Relaxed structures: Fddd TiGe2(010) on Fd-3m LaNi2(111)

1 cell of TiGe2(010) on 1 of LaNi2(111), with [10-1] along [10-1]; the film is strained by +2.6% and +2.0% in the plane and −0.7% along its normal. The learned potential PET-MAD placed the film on the substrate, for up to three pairs of terminations. DFT then relaxed up to 6 Å on each side of the interface, with the rest of the substrate held and the rest of the film rigid, and the same atoms of each slab alone.

The interface (12 Ge, 6 La, 12 Ni and 6 Ti atoms), relaxed in r2SCAN+rVV10:
36
Lattice="5.1454 0 0 -2.5727 4.4561 0 0 0 38.4" pbc="T T F"
La 0.014 0.01 6.769
Ni -1.26 2.237 8.294
Ni 1.276 2.239 8.294
Ni 0.013 4.435 8.296
La -2.566 4.451 9.878
Ni 0.005 2.968 10.388
La 2.575 1.481 10.892
Ni 0 1.485 12.455
Ni -1.286 3.713 12.455
Ni 1.286 3.713 12.455
La 2.57 1.462 13.993
Ni 0.009 0.018 14.511
La -0.008 2.94 15.357
Ni 2.563 2.953 16.472
Ni 3.848 0.715 16.639
Ni 1.316 0.725 16.687
Ge 2.575 4.301 18.43
Ni 2.7 1.697 18.519
La 0.046 2.865 19.081
Ti 2.959 1.113 20.838
Ge 0.412 0.729 21.23
Ge 1.562 3.19 21.924
Ti -0.982 3.25 22.755
Ge 2.919 0.999 23.535
Ge 0.321 1.003 24.136
Ti 1.609 3.22 24.779
Ge -0.969 3.228 25.58
Ge 2.89 0.998 26.316
Ti 0.318 1 27.053
Ge 1.601 3.228 27.768
Ge -0.972 3.225 28.366
Ti 2.888 0.998 29.05
Ge 0.319 0.995 30.004
Ge 1.611 3.22 30.619
Ti -0.96 3.23 31.061
Ge 2.915 0.991 31.75

The strained slab of Fddd TiGe2(010) alone (12 Ge and 6 Ti atoms), relaxed in r2SCAN+rVV10:
18
Lattice="5.1454 0 0 -2.5727 4.4561 0 0 0 25.6" pbc="T T F"
Ge -0.766 3.249 6.915
Ti 2.954 1.074 7.621
Ge 0.376 0.959 8.035
Ge 1.595 3.237 8.707
Ti -0.96 3.272 9.656
Ge 2.915 1.036 10.333
Ge 0.333 1.032 10.977
Ti 1.613 3.26 11.615
Ge -0.956 3.26 12.433
Ge 2.903 1.029 13.169
Ti 0.331 1.031 13.907
Ge 1.615 3.26 14.621
Ge -0.959 3.257 15.22
Ti 2.901 1.029 15.903
Ge 0.332 1.026 16.858
Ge 1.624 3.251 17.472
Ti -0.947 3.262 17.915
Ge 2.928 1.022 18.604

The interface (12 Ge, 6 La, 12 Ni and 6 Ti atoms), relaxed in r2SCAN+rVV10:
36
Lattice="5.1454 0 0 -2.5727 4.4561 0 0 0 38.4" pbc="T T F"
La 2.577 1.48 7.12
Ni 0.01 2.978 7.198
Ni 0.005 1.422 8.954
Ni -1.337 3.738 8.956
Ni 1.344 3.739 8.959
La 2.579 1.477 10.413
Ni -2.568 4.452 11.046
La 0.004 2.964 11.498
Ni 1.286 0.743 13.078
Ni 3.859 0.743 13.078
Ni 2.573 2.971 13.078
La 0.007 2.957 14.69
Ni 2.579 1.475 15.139
La -2.562 4.444 15.643
Ni 2.576 0.038 17.231
Ni 1.351 2.143 17.252
Ni 3.782 2.134 17.254
La 2.612 4.383 18.843
Ge -0.017 2.939 19.059
Ti 2.832 1.465 20.528
Ge 0.29 1.534 21.316
Ge 1.585 3.708 21.73
Ti -0.993 3.698 22.515
Ge 2.86 1.47 23.283
Ge 0.295 1.48 24.033
Ti 1.589 3.713 24.616
Ge -0.991 3.703 25.402
Ge 2.868 1.473 26.138
Ti 0.296 1.474 26.876
Ge 1.579 3.703 27.59
Ge -0.994 3.7 28.189
Ti 2.865 1.473 28.872
Ge 0.297 1.47 29.826
Ge 1.588 3.695 30.441
Ti -0.982 3.705 30.884
Ge 2.893 1.466 31.573
